Relaxed crystal structures

La2Si2O7 (C2/m), relaxed in HSE06:
{"group": "C2/m", "cell": {"a": 7.238, "b": 9.501, "c": 4.785, "beta": 100.95}, "sites": [["La", "4g", 0, 0.3043, 0], ["Si", "4i", 0.2112, 0, 0.4173], ["O", "2c", 0, 0, 0.5], ["O", "4i", 0.3654, 0, 0.7117], ["O", "8j", 0.233, 0.1413, 0.2324]]}

La2Si2O7 (P21/c), relaxed in HSE06:
{"group": "P2_1/c", "cell": {"a": 5.475, "b": 8.792, "c": 14.258, "beta": 112.49}, "sites": [["La", "4e", 0.0166, 0.188, 0.2666], ["La", "4e", 0.3465, 0.1092, 0.589], ["Si", "4e", 0.301, 0.7442, 0.0272], ["Si", "4e", 0.4052, 0.5072, 0.6799], ["O", "4e", 0.0783, 0.6528, 0.0547], ["O", "4e", 0.2436, 0.5872, 0.7413], ["O", "4e", 0.2455, 0.7403, 0.9078], ["O", "4e", 0.2802, 0.0269, 0.7511], ["O", "4e", 0.3157, 0.1686, 0.1713], ["O", "4e", 0.3362, 0.5825, 0.5688], ["O", "4e", 0.4251, 0.1442, 0.4203]]}

La4B6O15 (I-43d), relaxed in HSE06:
{"group": "I-43d", "cell": {"a": 10.717}, "sites": [["La", "16c", 0.036, 0.036, 0.036], ["B", "24d", 0.2477, 0, 0.25], ["O", "12a", 0.375, 0, 0.25], ["O", "48e", 0.1844, 0.0837, 0.3211]]}

LaBO3 (R3m), relaxed in HSE06:
{"group": "R3m", "cell": {"a": 5.107, "c": 8.176}, "sites": [["La", "3a", 0, 0, 0], ["B", "3a", 0, 0, 0.4528], ["O", "9b", 0.154, 0.846, 0.443]]}

La2Si2O7 (C2/c), relaxed in HSE06:
{"group": "C2/c", "cell": {"a": 12.099, "b": 6.88, "c": 6.804, "beta": 89.7}, "sites": [["La", "8f", 0.3487, 0.138, 0.1426], ["Si", "8f", 0.1004, 0.1674, 0.3735], ["O", "4e", 0, 0.0639, 0.25], ["O", "8f", 0.1628, 0.3104, 0.2167], ["O", "8f", 0.1859, 0.0064, 0.448], ["O", "8f", 0.0552, 0.3169, 0.5435]]}

La2Si2O7 (Pnma), relaxed in HSE06:
{"group": "Pnma", "cell": {"a": 14.449, "b": 8.675, "c": 5.153}, "sites": [["La", "8d", 0.1261, 0.5042, 0.3392], ["Si", "4c", 0.324, 0.25, 0.3726], ["Si", "4c", 0.5335, 0.25, 0.6228], ["O", "8d", 0.2727, 0.0947, 0.4686], ["O", "4c", 0.3485, 0.25, 0.0687], ["O", "4c", 0.4199, 0.25, 0.5532], ["O", "8d", 0.5432, 0.0919, 0.7865], ["O", "4c", 0.5931, 0.25, 0.3582]]}
